Relaxed structures from a DFT study of interstitial Cr at the Frank partial of interstitial type in Si (Fd-3m)

They can include metastable forms and reference structures, such as a clean host or a free molecule. Learned potentials proposed many of the starting structures, and made any amorphous part.

The defect in the dipole's cell (CrSi624, net moment 4 μB), relaxed in r2SCAN:
625
Lattice="20.0514 -20.3168 -0.0005 20.2121 20.3168 -0.0013 0 0 15.3992" pbc="T T T"
Si 25.356 -12.4 0.019
Si 18.64 -9.77 0.017
Si 14.124 -9.149 0
Si 20.886 -9.03 0.038
Si 14.138 -6.761 0.04
Si 27.955 3.099 0.039
Si 25.554 6.82 0.046
Si 18.8 9.021 0.036
Si 25.575 9.207 0
Si 21.047 9.773 0.013
Si 14.336 12.396 0.021
Si 25.371 -10.058 0.058
Si 27.656 -9.533 0.103
Si 27.653 -7.153 0.12
Si 20.904 -6.685 0.079
Si 29.92 -6.58 0.135
Si 23.178 -6.016 0.101
Si 16.372 -5.895 0.066
Si 23.212 -3.654 0.14
Si 16.385 -3.517 0.117
Si 11.8 -2.809 0.118
Si 18.663 -2.739 0.129
Si 21.047 2.752 0.123
Si 23.329 3.533 0.113
Si 16.457 3.603 0.138
Si 23.332 5.918 0.059
Si 16.498 5.979 0.098
Si 9.779 6.556 0.131
Si 18.777 6.669 0.076
Si 12.043 7.136 0.118
Si 12.04 9.516 0.103
Si 14.323 10.053 0.058
Si 29.939 -4.19 0.182
Si 25.489 -2.989 0.156
Si 18.71 -0.367 0.192
Si 20.984 0.381 0.204
Si 14.169 2.893 0.166
Si 9.759 4.161 0.175
Si 25.47 -0.617 0.312
Si 14.177 0.473 0.279
Si 11.916 -0.294 0.424
Si 27.764 -0.104 0.559
Si 8.297 -1.335 1.47
Si 31.35 1.358 1.483
Si 6.009 -1.133 1.595
Si 33.643 1.15 1.608
Si 35.833 -1.943 1.74
Si 33.722 -1.113 1.659
Si 5.95 1.128 1.652
Si 3.839 1.956 1.737
Si 37.803 1.978 1.734
Si 22.082 18.353 1.73
Si 19.934 19.16 1.749
Si 19.738 -19.146 1.75
Si 17.557 -15.997 1.834
Si 6.383 -4.759 1.838
Si 8.503 -3.629 1.838
Si 31.177 3.667 1.817
Si 33.301 4.787 1.833
Si 22.126 16.013 1.833
Si 24.117 -16.062 1.868
Si 19.752 -15.207 1.853
Si 26.442 -13.256 1.944
Si 13.08 -13.201 1.862
Si 19.75 -12.877 1.896
Si 15.263 -12.23 1.885
Si 21.985 -12.152 1.919
Si 15.272 -9.872 1.923
Si 10.811 -9.562 1.888
Si 17.5 -9.02 1.946
Si 10.856 -7.185 1.885
Si 33.327 -4.736 1.901
Si 35.62 -4.245 1.87
Si 6.361 4.736 1.897
Si 28.844 7.236 1.881
Si 22.196 9.035 1.941
Si 28.887 9.61 1.888
Si 24.419 9.906 1.922
Si 17.704 12.154 1.918
Si 24.427 12.261 1.884
Si 19.938 12.886 1.894
Si 26.612 13.234 1.863
Si 13.251 13.254 1.946
Si 19.933 15.217 1.852
Si 28.741 -10.449 2.031
Si 22.005 -9.819 1.96
Si 24.282 -9.198 1.987
Si 31.003 -7.51 2.045
Si 24.301 -6.839 2.024
Si 17.517 -6.658 1.988
Si 12.979 -6.026 1.969
Si 19.778 -5.888 2.007
Si 12.968 -3.591 2.034
Si 19.812 -3.523 2.05
Si 15.229 -2.735 2.049
Si 24.503 2.745 2.026
Si 19.892 3.53 2.045
Si 26.754 3.651 2.001
Si 19.92 5.894 2.004
Si 26.72 6.077 1.971
Si 13.111 6.203 2.047
Si 22.181 6.671 1.982
Si 15.391 6.825 2.02
Si 8.695 7.49 2.041
Si 15.411 9.188 1.985
Si 17.686 9.818 1.958
Si 10.957 10.431 2.032
Si 26.583 -6.229 2.052
Si 26.615 -3.829 2.086
Si 22.1 -2.799 2.067
Si 22.127 -0.417 2.128
Si 17.572 0.421 2.125
Si 17.602 2.798 2.065
Si 10.794 3.154 2.135
Si 13.074 3.797 2.082
Si 28.905 -3.23 2.168
Si 15.306 -0.341 2.176
Si 24.394 0.341 2.174
Si 10.878 0.718 2.425
Si 28.846 -0.837 2.54
Si 8.825 -0.066 3.333
Si 30.874 0.077 3.358
Si 5.031 -1.921 3.542
Si 34.638 1.94 3.548
Si 32.541 -1.591 3.589
Si 2.875 -1.155 3.645
Si 36.794 1.171 3.647
Si 7.15 1.597 3.572
Si 20.751 -18.344 3.68
Si 36.834 -1.143 3.664
Si 2.839 1.157 3.662
Si 34.505 4.232 3.749
Si 18.921 18.356 3.678
Si 20.828 -16.002 3.773
Si 23.046 -15.267 3.796
Si 16.462 -15.229 3.764
Si 23.076 -12.954 3.841
Si 16.429 -12.907 3.806
Si 18.641 -12.102 3.825
Si 11.955 -10.226 3.813
Si 9.707 -6.532 3.8
Si 5.178 -4.209 3.753
Si 9.727 -4.143 3.786
Si 32.245 -3.88 3.824
Si 7.446 3.88 3.819
Si 29.968 4.175 3.775
Si 29.988 6.568 3.795
Si 32.123 7.726 3.791
Si 27.74 10.265 3.813
Si 21.049 12.114 3.822
Si 27.783 12.627 3.793
Si 23.259 12.93 3.805
Si 16.613 12.958 3.84
Si 16.64 15.272 3.797
Si 23.222 15.25 3.764
Si 18.855 16.013 3.773
Si 25.356 -12.401 3.87
Si 25.372 -10.06 3.909
Si 18.647 -9.761 3.867
Si 14.116 -9.162 3.851
Si 20.896 -9.015 3.888
Si 14.133 -6.77 3.891
Si 20.921 -6.665 3.929
Si 23.2 -5.98 3.95
Si 16.368 -5.9 3.916
Si 27.902 2.828 3.94
Si 23.333 3.525 3.947
Si 23.337 5.912 3.907
Si 16.498 5.978 3.948
Si 18.776 6.669 3.925
Si 25.562 6.812 3.887
Si 18.799 9.02 3.886
Si 25.577 9.201 3.85
Si 21.046 9.773 3.863
Si 14.323 10.052 3.908
Si 14.336 12.396 3.871
Si 27.657 -9.535 3.955
Si 27.655 -7.156 3.973
Si 29.924 -6.593 3.995
Si 23.243 -3.604 3.99
Si 16.382 -3.52 3.967
Si 25.529 -2.898 4.015
Si 11.8 -2.809 3.969
Si 18.66 -2.741 3.978
Si 18.712 -0.368 4.042
Si 20.987 0.375 4.042
Si 21.05 2.748 3.97
Si 14.169 2.892 4.015
Si 16.456 3.603 3.987
Si 9.759 4.16 4.025
Si 9.779 6.556 3.981
Si 12.044 7.136 3.969
Si 12.041 9.516 3.954
Si 29.942 -4.209 4.052
Si 25.522 -0.474 4.128
Si 14.176 0.472 4.128
Si 11.915 -0.295 4.274
Si 27.78 0.297 4.298
Si 8.297 -1.334 5.32
Si 31.387 1.352 5.342
Si 6.009 -1.132 5.444
Si 33.737 -1.115 5.517
Si 5.949 1.128 5.502
Si 33.674 1.148 5.459
Si 19.737 -19.145 5.6
Si 35.845 -1.947 5.594
Si 3.838 1.955 5.588
Si 37.801 1.98 5.583
Si 22.08 18.357 5.579
Si 19.932 19.161 5.599
Si 24.117 -16.063 5.718
Si 17.557 -15.995 5.683
Si 19.752 -15.205 5.702
Si 13.079 -13.205 5.713
Si 19.752 -12.874 5.745
Si 15.263 -12.231 5.735
Si 10.809 -9.568 5.737
Si 10.855 -7.19 5.734
Si 6.383 -4.758 5.688
Si 33.33 -4.736 5.75
Si 35.624 -4.248 5.72
Si 8.502 -3.629 5.687
Si 31.187 3.654 5.679
Si 6.362 4.736 5.747
Si 33.305 4.785 5.684
Si 28.84 7.22 5.729
Si 28.886 9.6 5.734
Si 24.426 12.26 5.733
Si 19.937 12.886 5.743
Si 26.611 13.234 5.712
Si 19.932 15.217 5.701
Si 22.124 16.017 5.68
Si 26.442 -13.257 5.794
Si 21.987 -12.148 5.768
Si 15.272 -9.873 5.772
Si 22.009 -9.813 5.81
Si 24.285 -9.189 5.835
Si 17.501 -9.019 5.795
Si 17.518 -6.658 5.837
Si 12.977 -6.029 5.819
Si 26.72 6.054 5.807
Si 22.182 6.669 5.828
Si 22.196 9.033 5.789
Si 15.411 9.187 5.834
Si 17.685 9.818 5.808
Si 24.419 9.904 5.769
Si 17.704 12.154 5.767
Si 13.253 13.254 5.797
Si 28.742 -10.45 5.882
Si 31.006 -7.513 5.902
Si 24.308 -6.826 5.871
Si 26.588 -6.21 5.897
Si 19.781 -5.885 5.856
Si 26.624 -3.801 5.932
Si 12.967 -3.593 5.883
Si 19.813 -3.521 5.898
Si 22.101 -2.792 5.917
Si 15.228 -2.737 5.899
Si 24.476 2.747 5.888
Si 17.602 2.797 5.913
Si 19.892 3.528 5.891
Si 26.734 3.61 5.862
Si 13.074 3.796 5.931
Si 19.92 5.893 5.852
Si 13.111 6.201 5.896
Si 15.39 6.824 5.869
Si 8.695 7.489 5.892
Si 10.959 10.428 5.886
Si 28.901 -3.161 5.994
Si 22.127 -0.414 5.974
Si 15.306 -0.342 6.026
Si 24.394 0.35 6.022
Si 17.572 0.421 5.973
Si 10.795 3.154 5.984
Si 28.814 -0.717 6.298
Si 10.878 0.717 6.274
Si 8.825 -0.066 7.182
Si 30.861 0.078 7.205
Si 5.03 -1.919 7.391
Si 32.534 -1.587 7.435
Si 7.15 1.597 7.422
Si 34.646 1.94 7.407
Si 20.75 -18.343 7.53
Si 2.874 -1.155 7.496
Si 36.839 -1.143 7.519
Si 2.837 1.157 7.513
Si 36.801 1.171 7.501
Si 18.925 18.355 7.531
Si 20.83 -16.001 7.622
Si 23.047 -15.265 7.645
Si 16.464 -15.228 7.614
Si 9.707 -6.534 7.648
Si 5.177 -4.207 7.602
Si 9.726 -4.144 7.635
Si 29.967 4.174 7.627
Si 34.508 4.232 7.601
Si 29.987 6.566 7.645
Si 32.123 7.725 7.64
Si 27.783 12.624 7.639
Si 23.255 12.938 7.648
Si 16.643 15.271 7.647
Si 23.219 15.256 7.61
Si 18.857 16.013 7.623
Si 23.078 -12.952 7.69
Si 16.43 -12.906 7.655
Si 25.358 -12.397 7.719
Si 18.643 -12.1 7.674
Si 11.955 -10.227 7.662
Si 18.648 -9.76 7.716
Si 14.116 -9.163 7.7
Si 20.897 -9.013 7.737
Si 14.134 -6.771 7.74
Si 32.247 -3.875 7.672
Si 7.446 3.879 7.668
Si 25.563 6.798 7.728
Si 18.798 9.02 7.735
Si 25.578 9.192 7.692
Si 21.045 9.772 7.711
Si 27.739 10.26 7.658
Si 21.048 12.114 7.671
Si 14.338 12.395 7.721
Si 16.615 12.957 7.691
Si 25.373 -10.054 7.757
Si 27.659 -9.528 7.802
Si 27.655 -7.146 7.818
Si 20.922 -6.662 7.777
Si 29.92 -6.565 7.835
Si 23.202 -5.976 7.799
Si 16.369 -5.899 7.765
Si 23.245 -3.599 7.838
Si 16.383 -3.519 7.816
Si 11.8 -2.81 7.818
Si 18.661 -2.74 7.827
Si 21.041 2.75 7.822
Si 27.896 2.836 7.808
Si 23.318 3.533 7.804
Si 16.458 3.602 7.837
Si 23.331 5.915 7.758
Si 16.498 5.978 7.797
Si 9.779 6.554 7.831
Si 18.776 6.669 7.774
Si 12.045 7.132 7.819
Si 12.043 9.51 7.803
Si 14.324 10.052 7.758
Si 29.936 -4.165 7.882
Si 25.531 -2.891 7.865
Si 18.711 -0.368 7.89
Si 20.986 0.377 7.889
Si 14.17 2.892 7.866
Si 9.759 4.159 7.875
Si 25.519 -0.468 7.977
Si 14.177 0.472 7.979
Si 11.915 -0.295 8.124
Si 27.774 0.312 8.139
Si 8.297 -1.334 9.168
Si 31.378 1.355 9.193
Si 6.009 -1.132 9.294
Si 33.667 1.148 9.31
Si 35.837 -1.946 9.443
Si 33.726 -1.114 9.368
Si 5.949 1.128 9.352
Si 3.838 1.955 9.437
Si 37.802 1.979 9.438
Si 22.082 18.354 9.432
Si 19.738 -19.146 9.452
Si 17.561 -15.995 9.533
Si 6.383 -4.756 9.535
Si 8.502 -3.628 9.536
Si 31.188 3.658 9.53
Si 33.308 4.787 9.535
Si 22.126 16.014 9.533
Si 19.934 19.16 9.452
Si 24.117 -16.063 9.567
Si 19.755 -15.205 9.551
Si 26.442 -13.257 9.643
Si 13.08 -13.203 9.562
Si 19.753 -12.874 9.595
Si 15.264 -12.229 9.584
Si 21.988 -12.148 9.617
Si 15.273 -9.872 9.622
Si 10.81 -9.565 9.585
Si 17.501 -9.019 9.644
Si 10.856 -7.187 9.583
Si 33.33 -4.736 9.599
Si 35.624 -4.247 9.569
Si 6.361 4.736 9.596
Si 28.841 7.227 9.578
Si 22.194 9.036 9.639
Si 28.887 9.605 9.582
Si 24.412 9.918 9.603
Si 17.705 12.154 9.618
Si 24.423 12.27 9.573
Si 19.938 12.885 9.594
Si 26.61 13.237 9.557
Si 13.253 13.254 9.645
Si 19.933 15.217 9.552
Si 28.742 -10.45 9.729
Si 22.01 -9.813 9.659
Si 24.286 -9.188 9.684
Si 31.005 -7.512 9.736
Si 24.308 -6.825 9.72
Si 17.518 -6.657 9.686
Si 26.589 -6.211 9.746
Si 12.978 -6.028 9.667
Si 19.781 -5.885 9.705
Si 12.968 -3.592 9.732
Si 19.813 -3.521 9.748
Si 15.229 -2.736 9.748
Si 24.474 2.751 9.735
Si 19.891 3.53 9.746
Si 26.725 3.628 9.718
Si 19.918 5.894 9.702
Si 26.717 6.07 9.659
Si 13.112 6.201 9.747
Si 22.179 6.671 9.68
Si 15.391 6.824 9.719
Si 8.695 7.489 9.74
Si 15.412 9.187 9.684
Si 17.686 9.818 9.658
Si 10.958 10.429 9.727
Si 26.624 -3.803 9.779
Si 28.901 -3.162 9.846
Si 22.101 -2.792 9.766
Si 22.123 -0.415 9.822
Si 17.575 0.421 9.824
Si 17.602 2.798 9.766
Si 10.795 3.154 9.835
Si 13.074 3.796 9.782
Si 15.307 -0.341 9.876
Si 24.384 0.355 9.866
Si 28.822 -0.708 10.138
Si 10.878 0.718 10.124
Si 8.825 -0.066 11.032
Si 30.857 0.09 11.065
Si 5.032 -1.922 11.242
Si 32.522 -1.587 11.287
Si 2.877 -1.156 11.346
Si 7.151 1.597 11.271
Si 34.634 1.939 11.262
Si 20.752 -18.344 11.381
Si 36.832 -1.143 11.369
Si 2.839 1.156 11.363
Si 36.791 1.17 11.352
Si 34.513 4.233 11.448
Si 18.92 18.356 11.381
Si 20.828 -16.002 11.473
Si 23.046 -15.267 11.495
Si 16.468 -15.227 11.462
Si 23.076 -12.954 11.539
Si 16.431 -12.905 11.504
Si 18.643 -12.101 11.523
Si 11.956 -10.221 11.512
Si 14.117 -9.16 11.549
Si 9.708 -6.527 11.496
Si 5.179 -4.21 11.453
Si 9.727 -4.14 11.484
Si 32.247 -3.879 11.52
Si 7.446 3.88 11.518
Si 29.975 4.19 11.478
Si 29.991 6.58 11.495
Si 32.126 7.732 11.489
Si 25.569 9.231 11.526
Si 27.74 10.275 11.502
Si 21.05 12.115 11.522
Si 27.784 12.634 11.486
Si 23.26 12.929 11.502
Si 16.614 12.958 11.54
Si 23.222 15.249 11.463
Si 16.641 15.272 11.498
Si 18.856 16.013 11.473
Si 25.356 -12.4 11.568
Si 25.371 -10.059 11.606
Si 18.648 -9.76 11.565
Si 27.657 -9.535 11.65
Si 20.897 -9.014 11.587
Si 14.134 -6.768 11.589
Si 20.921 -6.664 11.627
Si 23.2 -5.98 11.649
Si 16.369 -5.899 11.614
Si 23.332 5.918 11.609
Si 16.498 5.979 11.648
Si 18.777 6.669 11.625
Si 25.542 6.853 11.55
Si 18.8 9.021 11.586
Si 21.047 9.774 11.562
Si 14.323 10.052 11.607
Si 14.336 12.396 11.571
Si 27.655 -7.156 11.664
Si 29.922 -6.588 11.672
Si 29.942 -4.203 11.716
Si 23.242 -3.603 11.688
Si 16.382 -3.519 11.666
Si 25.531 -2.906 11.715
Si 11.801 -2.808 11.667
Si 18.661 -2.741 11.676
Si 18.714 -0.368 11.742
Si 20.991 0.378 11.741
Si 21.049 2.751 11.676
Si 14.17 2.892 11.716
Si 27.889 2.88 11.665
Si 23.333 3.53 11.657
Si 16.456 3.603 11.687
Si 9.759 4.161 11.725
Si 9.779 6.556 11.68
Si 12.044 7.136 11.668
Si 12.041 9.517 11.652
Si 25.507 -0.48 11.814
Si 14.177 0.472 11.828
Si 11.916 -0.294 11.974
Si 27.773 0.312 11.979
Si 8.298 -1.335 13.019
Si 6.01 -1.133 13.144
Si 31.356 1.359 13.061
Si 33.716 -1.115 13.22
Si 5.95 1.128 13.202
Si 33.648 1.147 13.164
Si 19.736 -19.147 13.301
Si 35.829 -1.944 13.294
Si 3.84 1.956 13.287
Si 37.8 1.978 13.286
Si 22.082 18.353 13.28
Si 19.934 19.16 13.3
Si 24.117 -16.063 13.417
Si 17.557 -15.997 13.384
Si 19.752 -15.207 13.402
Si 13.086 -13.195 13.41
Si 19.75 -12.876 13.445
Si 15.267 -12.226 13.432
Si 10.813 -9.552 13.435
Si 10.857 -7.178 13.432
Si 6.384 -4.759 13.387
Si 33.328 -4.736 13.449
Si 35.621 -4.246 13.419
Si 8.503 -3.629 13.387
Si 31.202 3.672 13.375
Si 6.361 4.736 13.446
Si 33.317 4.795 13.379
Si 28.849 7.265 13.424
Si 28.888 9.631 13.428
Si 24.428 12.26 13.432
Si 19.938 12.886 13.444
Si 26.613 13.233 13.41
Si 19.933 15.217 13.402
Si 22.126 16.013 13.382
Si 26.442 -13.256 13.493
Si 21.985 -12.152 13.467
Si 15.274 -9.869 13.471
Si 22.005 -9.818 13.509
Si 24.282 -9.197 13.533
Si 17.502 -9.018 13.493
Si 17.518 -6.656 13.535
Si 12.98 -6.023 13.517
Si 26.721 3.813 13.525
Si 26.69 6.185 13.481
Si 22.181 6.673 13.53
Si 22.196 9.036 13.49
Si 15.411 9.188 13.534
Si 17.686 9.819 13.508
Si 24.42 9.905 13.465
Si 17.705 12.154 13.468
Si 13.251 13.254 13.495
Si 28.741 -10.449 13.58
Si 31.002 -7.508 13.591
Si 24.301 -6.837 13.569
Si 26.584 -6.229 13.592
Si 19.78 -5.887 13.555
Si 26.627 -3.829 13.622
Si 12.969 -3.589 13.582
Si 19.811 -3.521 13.597
Si 22.102 -2.801 13.619
Si 15.23 -2.734 13.598
Si 17.602 2.798 13.615
Si 24.508 2.778 13.596
Si 19.891 3.53 13.595
Si 13.074 3.797 13.631
Si 19.92 5.894 13.553
Si 13.111 6.203 13.596
Si 15.391 6.825 13.569
Si 8.695 7.49 13.59
Si 10.957 10.433 13.58
Si 28.917 -3.215 13.666
Si 22.111 -0.418 13.687
Si 15.307 -0.34 13.725
Si 24.388 0.314 13.732
Si 17.574 0.422 13.673
Si 10.794 3.154 13.684
Si 28.811 -0.82 14.013
Si 10.878 0.718 13.974
Cr 26.838 1.264 14.203
Si 8.825 -0.066 14.882
Si 30.818 0.071 14.916
Si 5.032 -1.922 15.091
Si 32.508 -1.587 15.137
Si 7.151 1.597 15.122
Si 34.634 1.938 15.107
Si 20.752 -18.344 15.229
Si 2.876 -1.156 15.195
Si 36.835 -1.143 15.214
Si 2.839 1.156 15.211
Si 36.791 1.17 15.2
Si 18.922 18.355 15.228
Si 20.828 -16.002 15.323
Si 23.046 -15.266 15.345
Si 16.462 -15.231 15.314
Si 9.708 -6.531 15.349
Si 5.179 -4.21 15.303
Si 9.727 -4.142 15.335
Si 34.505 4.23 15.301
Si 30.008 4.285 15.303
Si 30.019 6.64 15.34
Si 32.144 7.764 15.337
Si 27.784 12.628 15.341
Si 23.222 15.25 15.313
Si 16.64 15.273 15.347
Si 18.855 16.013 15.323
Si 23.076 -12.954 15.389
Si 16.425 -12.91 15.355
Si 18.637 -12.108 15.374
Si 11.967 -10.2 15.361
Si 32.245 -3.879 15.372
Si 7.446 3.88 15.368
Si 27.741 10.266 15.362
Si 21.05 12.115 15.372
Si 23.26 12.929 15.353
Si 16.614 12.958 15.39
